Relaxed structures from a DFT study of gaseous RuI2(CO); name: carbonyldiiodoruthenium

They can include metastable forms and fragments. An ion may have rearranged or come apart. Learned potentials proposed many of the starting structures.

The neutral form of RuI2(CO) (1 C, 2 I, 1 O and 1 Ru atoms, triplet), relaxed in ωB97X-D3(BJ):
5
pbc="F F F"
Ru 0.341 0.544 -0.547
I -0.965 -0.25 -2.577
I 1.871 1.683 1.132
C -0.394 -0.622 0.627
O -0.854 -1.355 1.365

The cation of RuI2(CO) (1 C, 2 I, 1 O and 1 Ru atoms, charge +1, doublet), relaxed in ωB97X-D3(BJ):
5
pbc="F F F"
Ru -0.489 0.97 0.058
I -0.835 0.127 -2.201
I 1.913 1.367 0.167
C -0.355 -0.711 0.783
O -0.235 -1.754 1.192

The anion of RuI2(CO) (1 C, 2 I, 1 O and 1 Ru atoms, charge -1, doublet), relaxed in ωB97X-D3(BJ):
5
pbc="F F F"
Ru 0.294 0.53 -0.503
I -1.012 -0.197 -2.619
I 1.878 1.752 1.144
C -0.363 -0.652 0.618
O -0.797 -1.433 1.36
